Relaxed structures from a DFT study of the gas-phase protolysis Rh(CH2CHCHCH2)Cp + N2H4 → Rh(CH2CHCHCH2)(NH2NH) + CpH

They can include metastable forms and fragments. Learned potentials proposed many of the starting structures.

A free molecule (4 C, 9 H, 2 N and 1 Rh atoms, singlet), relaxed in ωB97X-D3(BJ):
16
pbc="F F F"
Rh -0.117 -0.365 -0.223
C -0.024 0.479 1.742
H 0.955 0.969 1.768
H -0.257 -0.12 2.629
C -1.105 1.027 1.026
H -2.138 0.833 1.331
C -0.882 1.582 -0.287
H -1.761 1.769 -0.912
C 0.409 1.613 -0.852
H 0.49 1.859 -1.915
H 1.295 1.85 -0.255
N 0.466 -1.69 -1.59
H 1.453 -1.629 -1.829
N 0.354 -2.371 -0.343
H 1.21 -2.705 0.083
H -0.348 -3.1 -0.373

The products' complex (9 C, 15 H, 2 N and 1 Rh atoms, singlet), relaxed in ωB97X-D3(BJ):
27
pbc="F F F"
Rh 0.049 0.423 -0.504
C -1.35 0.431 -2.196
H -1.96 -0.444 -2.438
H -0.788 0.843 -3.038
C -1.784 1.256 -1.132
H -2.695 1.015 -0.574
C -0.914 2.28 -0.621
H -1.189 2.838 0.277
C 0.364 2.389 -1.255
H 0.435 2.367 -2.349
H 1.106 3.036 -0.775
C -0.806 -1.511 0.293
H -1.559 -1.781 -0.448
C 0.24 -2.454 0.749
H 0.574 -3.324 0.176
C 0.719 -2.058 1.943
H 1.533 -2.528 2.5
C -0.026 -0.842 2.427
H -0.637 -1.095 3.315
C -0.948 -0.518 1.269
H -1.854 0.069 1.424
N 1.807 0.339 0.483
H 2.31 1.209 0.321
H 0.651 -0.022 2.708
N 1.968 -0.433 -0.7
H 2.625 -0.082 -1.385
H 2.129 -1.406 -0.471
